Monoclinic BaCa2I4Br2 from first principles

BaCa2I4Br2 was modelled from BaCa2Br6 (P-31m; itself a constructed crystal) by replacing 66.7% of the Br by I in an ordered pattern.

Structure relaxed by r2SCAN in our DFT code. Also run on that structure: the hybrid HSE06 (VASP). Relaxed separately: PBEsol (our DFT code).

Computing times, on virtual CPUs of a shared AMD EPYC server
Method | k-points | One run
r2SCAN (our DFT code) | 4×4×4 | 2 min on 1 CPU
PBEsol (our DFT code) | 4×4×4 | 72 s on 1 CPU
r2SCAN+D4 (our DFT code) | 4×4×4 | 78 s on 1 CPU
TASK (VASP) | 4×4×4 | not given
HSE06 (VASP) | 2×2×2 | not given
HISS (our DFT code) | 2×2×2 | 79 s on 1 CPU
One run is the wall time to compute the 9-atom cell from scratch, at fixed geometry with those k-points, plus any analysis of its bands, orbitals and charges, which differs between methods.

Spin-orbit coupling is left out of the properties listed below, though the crystal holds I. The formation energy's elemental references include the Br2 molecule and the I2 molecule.

Property | Method and value
Band gap (eV) | r2SCAN gives 4.47, HSE06 gives 5.11, PBEsol gives 3.87
Formation energy (eV/atom) | r2SCAN gives −2.204, PBEsol gives −1.984
Volume per atom (Å³) | r2SCAN gives 42.87, PBEsol gives 40.93
Bulk modulus (GPa) | PBEsol gives 19
Harmonic-mean hole mass (m_e) | PBEsol gives 1.86
Long-wavelength refractive index | r2SCAN gives 1.80, PBEsol gives 1.90

In r2SCAN the gap is indirect; the valence edge is mainly I p; the conduction edge is mainly Ca d and Ba d. TASK in the program VASP disagrees on the harmonic-mean hole mass, giving 2.77 m_e.

At 0 K, r2SCAN finds a vibration that is very soft or unstable.

The crystal is monoclinic (C2). Its primitive cell in extended XYZ format, in Å:
9
Lattice="0.1323 3.8931 -6.743 -0.0662 3.8842 6.7379 7.3614 0.0612 -0.106" pbc="T T T"
Ca 3.681 3.812 2.13
Ca 3.747 3.932 -2.296
I 1.901 5.246 4.275
I 5.461 6.387 2.3
I 5.68 6.389 -2.477
I 1.813 5.004 -0.078
Br 2.231 5.285 -4.384
Br 5.262 2.8 -0.08
Ba 0 0.276 0.16